Relaxed surfaces of TaFe (R-3m)

Miller indices refer to the conventional cell with roughly a = 4.8 Å, c = 53.7 Å. A slab's termination, or an adsorbate's site, needn't be the most stable one. Unless it was free, the lattice is the bulk crystal's, which may come from another functional.

A (0001) slab (26 Fe and 26 Ta atoms, net moment 0.2 μB), relaxed in RPBE with the first 40 atoms held:
52
Lattice="4.9353 0 0 -2.4676 4.2741 0 0 0 49.474" pbc="T T F"
Ta 2.468 1.425 11.227
Fe 0 1.424 12.361
Fe -1.235 3.562 12.361
Fe 1.235 3.562 12.361
Ta 2.468 1.425 14.012
Fe 0 0 14.379
Ta 0 2.849 14.746
Fe 1.233 0.712 16.397
Fe 3.702 0.712 16.397
Fe 2.468 2.85 16.397
Ta 0 2.849 17.532
Ta 0 0 18.85
Ta 2.468 1.425 18.859
Ta 0 2.849 20.196
Fe 1.21 0.698 21.308
Fe 3.726 0.698 21.308
Fe 2.468 2.877 21.308
Ta 0 2.849 23.043
Ta 2.468 1.425 23.456
Ta 0 0 23.87
Fe -1.21 2.151 25.604
Fe 1.21 2.151 25.604
Fe 0 4.246 25.604
Ta 0 0 26.716
Ta 2.468 1.425 28.054
Ta 0 2.849 28.063
Ta 0 0 29.381
Fe -1.233 2.138 30.516
Fe 1.233 2.138 30.516
Fe 0 4.273 30.516
Ta 0 0 32.166
Fe 0 2.849 32.533
Ta 2.468 1.425 32.9
Fe 0 1.426 34.551
Fe -1.233 3.561 34.551
Fe 1.233 3.561 34.551
Ta 2.468 1.425 35.686
Ta 0 0 37.013
Ta 0 2.849 37.004
Ta 2.468 1.425 38.351
Fe 0 1.424 7.586
Fe -1.234 3.562 7.586
Fe 1.234 3.562 7.586
Ta 2.468 1.425 8.507
Ta 0 0 9.924
Ta 0 2.849 9.923
Fe 0 1.425 39.483
Fe -1.234 3.562 39.483
Fe 1.234 3.562 39.483
Ta 2.468 1.425 41.106
Ta 0 0 41.798
Ta 0 2.849 41.794

A (0001) slab with CO added as an adsorbate (1 C, 26 Fe, 1 O and 26 Ta atoms, net moment 0.5 μB), relaxed in RPBE with the first 46 atoms held:
54
Lattice="4.9353 0 0 -2.4676 4.2741 0 0 0 49.474" pbc="T T F"
Fe 0 1.424 6.336
Fe -1.234 3.562 6.336
Fe 1.234 3.562 6.336
Ta 2.468 1.425 7.257
Ta 0 0 8.674
Ta 0 2.849 8.673
Ta 2.468 1.425 9.977
Fe 0 1.424 11.111
Fe -1.235 3.562 11.111
Fe 1.235 3.562 11.111
Ta 2.468 1.425 12.762
Fe 0 0 13.129
Ta 0 2.849 13.496
Fe 1.233 0.712 15.147
Fe 3.702 0.712 15.147
Fe 2.468 2.85 15.147
Ta 0 2.849 16.282
Ta 0 0 17.6
Ta 2.468 1.425 17.609
Ta 0 2.849 18.946
Fe 1.21 0.698 20.058
Fe 3.726 0.698 20.058
Fe 2.468 2.877 20.058
Ta 0 2.849 21.793
Ta 2.468 1.425 22.206
Ta 0 0 22.62
Fe -1.21 2.151 24.354
Fe 1.21 2.151 24.354
Fe 0 4.246 24.354
Ta 0 0 25.466
Ta 2.468 1.425 26.804
Ta 0 2.849 26.813
Ta 0 0 28.131
Fe -1.233 2.138 29.266
Fe 1.233 2.138 29.266
Fe 0 4.273 29.266
Ta 0 0 30.916
Fe 0 2.849 31.283
Ta 2.468 1.425 31.65
Fe 0 1.426 33.301
Fe -1.233 3.561 33.301
Fe 1.233 3.561 33.301
Ta 2.468 1.425 34.436
Ta 0 0 35.763
Ta 0 2.849 35.754
Ta 2.468 1.425 37.101
Fe 0.011 1.42 38.235
Fe -1.217 3.543 38.245
Fe 1.225 3.547 38.248
Ta 2.55 1.415 39.829
Ta 2.463 4.215 40.479
Ta 0.034 2.823 40.684
C 1.866 0.176 41.683
O 1.119 1.29 41.899

A (0001) slab with CO added as an adsorbate (1 C, 26 Fe, 1 O and 26 Ta atoms, net moment 0.4 μB), relaxed in RPBE with the first 46 atoms held:
54
Lattice="4.9353 0 0 -2.4676 4.2741 0 0 0 49.474" pbc="T T F"
Fe 0 1.424 6.336
Fe -1.234 3.562 6.336
Fe 1.234 3.562 6.336
Ta 2.468 1.425 7.257
Ta 0 0 8.674
Ta 0 2.849 8.673
Ta 2.468 1.425 9.977
Fe 0 1.424 11.111
Fe -1.235 3.562 11.111
Fe 1.235 3.562 11.111
Ta 2.468 1.425 12.762
Fe 0 0 13.129
Ta 0 2.849 13.496
Fe 1.233 0.712 15.147
Fe 3.702 0.712 15.147
Fe 2.468 2.85 15.147
Ta 0 2.849 16.282
Ta 0 0 17.6
Ta 2.468 1.425 17.609
Ta 0 2.849 18.946
Fe 1.21 0.698 20.058
Fe 3.726 0.698 20.058
Fe 2.468 2.877 20.058
Ta 0 2.849 21.793
Ta 2.468 1.425 22.206
Ta 0 0 22.62
Fe -1.21 2.151 24.354
Fe 1.21 2.151 24.354
Fe 0 4.246 24.354
Ta 0 0 25.466
Ta 2.468 1.425 26.804
Ta 0 2.849 26.813
Ta 0 0 28.131
Fe -1.233 2.138 29.266
Fe 1.233 2.138 29.266
Fe 0 4.273 29.266
Ta 0 0 30.916
Fe 0 2.849 31.283
Ta 2.468 1.425 31.65
Fe 0 1.426 33.301
Fe -1.233 3.561 33.301
Fe 1.233 3.561 33.301
Ta 2.468 1.425 34.436
Ta 0 0 35.763
Ta 0 2.849 35.754
Ta 2.468 1.425 37.101
Fe 0.003 1.402 38.247
Fe 1.252 3.568 38.248
Fe -1.243 3.566 38.28
Ta 2.488 1.41 39.777
Ta 0.005 2.842 40.55
Ta -2.46 4.266 40.771
C -1 3.447 42.241
O -1.919 3.978 42.888
